Relaxed structures from a DFT study of one Ar atom in densified amorphous SiO2

They can include metastable forms, forms that only their symmetry keeps from distorting, and reference structures, such as a clean host or a free molecule. Many lattices were held, and may come from another functional. Learned potentials proposed many of the starting structures, and made any amorphous part.

A cell of the film (80 O and 40 Si atoms), relaxed in r2SCAN+rVV10:
120
Lattice="11.7493 -0.0662 -0.1625 -0.0661 11.8733 -0.0341 -0.1629 -0.0379 11.2884" pbc="T T T"
O 8.037 5.27 -0.064
O 3.194 7.341 0.047
Si 1.989 6.288 0.251
O 0.614 7.161 0.359
O 2.311 9.867 0.385
Si 9.543 4.988 0.513
Si 3.491 8.803 0.634
Si 10.327 10.564 0.637
O 0.088 11.148 0.59
O 6.873 7.479 0.677
O 10.373 8.943 0.788
O 6.166 1.736 0.903
O 2.153 1.251 1.115
O 10.122 6.323 1.216
Si 11.15 7.568 1.176
O 6.153 11.066 1.214
O 2.186 5.33 1.544
O 9.356 3.808 1.575
O 9.858 11.439 1.927
Si 5.97 0.575 2.065
O 3.612 8.523 2.243
Si 6.9 7.522 2.286
O 11.67 1.611 2.416
Si 1.533 1.627 2.548
O 4.467 4.32 2.476
O 4.492 0.881 2.661
O 6.065 8.842 2.746
Si 2.864 4.508 2.767
O 8.404 7.763 2.847
O 0.074 7.963 2.767
O 6.291 6.155 2.897
Si 10.394 0.764 2.97
O 2.141 3.07 2.97
Si 8.782 3.378 3.015
O 9.145 1.798 3.143
O 7.167 3.671 3.071
Si 5.857 4.639 3.281
O 6.817 0.317 3.438
Si 4.593 9.024 3.43
O 2.037 0.377 3.452
Si 3.605 0.157 3.805
O 4.028 10.493 3.801
O 8.402 10.182 3.956
O 9.62 4.234 4.122
O 2.568 5.377 4.112
Si 8.672 8.609 4.208
Si -0.01 8.258 4.338
O 10.876 0.188 4.422
Si 7.322 11.218 4.57
O 10.203 8.395 4.656
O 5.356 4.475 4.808
O 4.846 8.23 4.844
O 0.953 9.513 4.758
O 0.578 6.971 5.091
O 3.687 0.878 5.258
O 0.415 4.441 5.293
Si 1.482 5.652 5.278
O 7.562 8.091 5.29
Si 10.618 3.995 5.385
O 6.241 10.332 5.434
O 8.108 0.256 5.691
O 10.61 2.434 5.697
Si 11.23 0.962 5.816
Si 6.129 8.731 5.756
O 7.523 4.514 6.16
O 1.077 1.161 6.269
Si 5.91 4.435 6.307
Si 1.589 9.612 6.256
Si 2.625 0.67 6.483
O 2.649 8.425 6.522
O 2.403 10.946 6.615
O 10.054 4.817 6.666
O 2.257 5.859 6.689
O 10.342 0.31 7.026
Si 8.721 0.543 7.136
O 5.314 3.161 7.114
O 5.532 5.772 7.096
Si 8.573 5.081 7.246
O 0.31 9.415 7.243
O 5.921 8.344 7.317
O 8.158 2.036 7.421
O 8.425 6.66 7.582
Si 2.586 7.185 7.562
O 3.349 1.41 7.724
Si 5.458 6.995 8.121
Si 4.186 2.724 8.203
O 3.107 3.946 8.306
O 8.767 9.234 8.375
O 8.06 11.608 8.371
O 3.902 7.122 8.468
O 10.704 7.528 8.512
O 8.219 4.307 8.641
Si 9.122 7.685 8.618
Si 0.236 8.547 8.607
O 1.454 7.511 8.659
Si 8.312 2.702 8.877
O 0.392 3.67 8.95
O 9.825 2.338 9.268
Si 1.936 3.943 9.417
Si 8.279 10.394 9.399
O 6.232 6.671 9.501
O 4.905 2.508 9.646
O 0.296 9.598 9.814
Si 11.034 3.151 9.908
O 7.369 2.094 10.027
O 1.611 0.084 10.114
O 8.658 7.38 10.131
O 5.447 0.071 10.219
O 6.929 9.903 10.153
O 2.376 2.662 10.31
O 1.887 5.296 10.255
Si 5.91 1.609 10.542
O 9.285 10.825 10.595
O 10.456 4.448 10.693
Si 7.319 6.666 10.692
Si 1.03 10.6 10.826
Si 1.475 1.492 10.927
O -0.014 2.123 11.03
Si 5.702 10.551 10.979
O 4.581 9.404 11.114
